Relaxed surfaces of Mg2VB5 (R-3m)

Miller indices refer to the conventional cell with roughly a = 3.0 Å, c = 58.0 Å. A slab's termination, or an adsorbate's site, needn't be the most stable one. Unless it was free, the lattice is the bulk crystal's, which may come from another functional.

A (0001) slab (20 B, 8 Mg and 4 V atoms), relaxed in RPBE:
32
Lattice="3.0351 0 0 0 5.257 0 0 0 31.6996" pbc="T T F"
Mg 0 0.007 7.226
Mg 1.518 2.636 7.226
B 1.518 0.884 9.111
B 0 1.76 9.112
B 0 3.512 9.111
B 1.518 4.388 9.112
V 0 0.007 10.658
V 1.518 2.636 10.658
B 1.518 0.884 12.208
B 0 1.76 12.209
B 0 3.512 12.208
B 1.518 4.388 12.209
Mg 0 0.009 14.091
Mg 1.518 2.637 14.091
B 1.518 0.883 15.85
B 0 1.756 15.85
B 0 3.511 15.85
B 1.518 4.385 15.85
Mg 0 0.002 17.608
Mg 1.518 2.63 17.608
B 1.518 0.879 19.491
B 0 1.755 19.491
B 0 3.508 19.491
B 1.518 4.384 19.491
V 0 0.003 21.042
V 1.518 2.631 21.042
B 1.518 0.879 22.588
B 0 1.755 22.588
B 0 3.508 22.588
B 1.518 4.384 22.588
Mg 0 0.003 24.474
Mg 1.518 2.631 24.474

A (0001) slab with Cl added as an adsorbate (40 B, 1 Cl, 16 Mg and 8 V atoms), relaxed in RPBE with the first 36 atoms held:
65
Lattice="-6.0702 0 0 -3.0351 -5.257 0 0 0 31.6996" pbc="T T F"
Mg -6.07 -5.25 5.976
Mg -3.035 -5.25 5.976
Mg -4.553 -2.621 5.976
Mg -1.518 -2.621 5.976
B -7.588 -4.373 7.861
B -4.553 -4.373 7.861
B -6.07 -3.498 7.862
B -3.035 -3.498 7.862
B -6.07 -1.745 7.861
B -3.035 -1.745 7.861
B -4.553 -0.869 7.862
B -1.518 -0.869 7.862
V -6.07 -5.25 9.408
V -3.035 -5.25 9.408
V -4.553 -2.621 9.408
V -1.518 -2.621 9.408
B -7.588 -4.373 10.958
B -4.553 -4.373 10.958
B -6.07 -3.497 10.959
B -3.035 -3.497 10.959
B -6.07 -1.745 10.958
B -3.035 -1.745 10.958
B -4.553 -0.869 10.959
B -1.518 -0.869 10.959
Mg -6.07 -5.248 12.841
Mg -3.035 -5.248 12.841
Mg -4.553 -2.62 12.841
Mg -1.518 -2.62 12.841
B -7.588 -4.374 14.6
B -4.553 -4.374 14.6
B -6.07 -3.501 14.6
B -3.035 -3.501 14.6
B -6.07 -1.746 14.6
B -3.035 -1.746 14.6
B -4.553 -0.872 14.6
B -1.518 -0.872 14.6
Mg -6.07 -5.252 16.36
Mg -3.035 -5.251 16.361
Mg -4.552 -2.622 16.36
Mg -1.518 -2.622 16.36
B -7.588 -4.374 18.238
B -4.552 -4.374 18.238
B -6.07 -3.497 18.233
B -3.035 -3.499 18.241
B -6.07 -1.744 18.238
B -3.035 -1.745 18.236
B -4.554 -0.868 18.241
B -1.516 -0.868 18.241
V -6.07 -5.243 19.782
V -3.034 -5.249 19.822
V -7.582 -2.624 19.782
V -4.558 -2.624 19.782
B -7.584 -4.371 21.316
B -4.556 -4.371 21.313
B -6.07 -3.497 21.3
B -6.07 -1.749 21.316
B -4.541 -0.875 21.349
B -3.035 -3.484 21.353
B -3.035 -1.744 21.378
B -1.528 -0.874 21.352
Mg -3.034 -5.251 23.139
Mg -6.069 -5.205 23.186
Mg -7.549 -2.643 23.187
Mg -4.59 -2.644 23.186
Cl -3.025 -1.752 24.99

A (0001) slab with OH added as an adsorbate (40 B, 1 H, 16 Mg, 1 O and 8 V atoms), relaxed in RPBE with the first 36 atoms held:
66
Lattice="-6.0702 0 0 -3.0351 -5.257 0 0 0 31.6996" pbc="T T F"
Mg -6.07 -5.25 5.976
Mg -3.035 -5.25 5.976
Mg -4.553 -2.621 5.976
Mg -1.518 -2.621 5.976
B -7.588 -4.373 7.861
B -4.553 -4.373 7.861
B -6.07 -3.498 7.862
B -3.035 -3.498 7.862
B -6.07 -1.745 7.861
B -3.035 -1.745 7.861
B -4.553 -0.869 7.862
B -1.518 -0.869 7.862
V -6.07 -5.25 9.408
V -3.035 -5.25 9.408
V -4.553 -2.621 9.408
V -1.518 -2.621 9.408
B -7.588 -4.373 10.958
B -4.553 -4.373 10.958
B -6.07 -3.497 10.959
B -3.035 -3.497 10.959
B -6.07 -1.745 10.958
B -3.035 -1.745 10.958
B -4.553 -0.869 10.959
B -1.518 -0.869 10.959
Mg -6.07 -5.248 12.841
Mg -3.035 -5.248 12.841
Mg -4.553 -2.62 12.841
Mg -1.518 -2.62 12.841
B -7.588 -4.374 14.6
B -4.553 -4.374 14.6
B -6.07 -3.501 14.6
B -3.035 -3.501 14.6
B -6.07 -1.746 14.6
B -3.035 -1.746 14.6
B -4.553 -0.872 14.6
B -1.518 -0.872 14.6
Mg -6.07 -5.252 16.357
Mg -3.035 -5.251 16.358
Mg -4.552 -2.622 16.357
Mg -1.518 -2.622 16.357
B -7.589 -4.375 18.232
B -4.551 -4.375 18.232
B -6.07 -3.498 18.224
B -3.035 -3.5 18.235
B -6.07 -1.744 18.232
B -3.035 -1.746 18.23
B -4.553 -0.869 18.235
B -1.516 -0.869 18.235
V -3.035 -5.25 19.812
V -6.07 -5.239 19.774
V -7.578 -2.628 19.775
V -4.562 -2.628 19.775
B -7.584 -4.372 21.321
B -4.556 -4.372 21.322
B -6.07 -3.498 21.308
B -3.035 -3.485 21.337
B -6.07 -1.75 21.322
B -3.035 -1.746 21.323
B -4.541 -0.876 21.337
B -1.528 -0.876 21.337
Mg -3.035 -5.25 23.14
Mg -6.07 -5.234 23.221
Mg -7.572 -2.631 23.221
Mg -4.567 -2.631 23.221
O -3.035 -1.747 24.316
H -3.035 -1.747 25.286
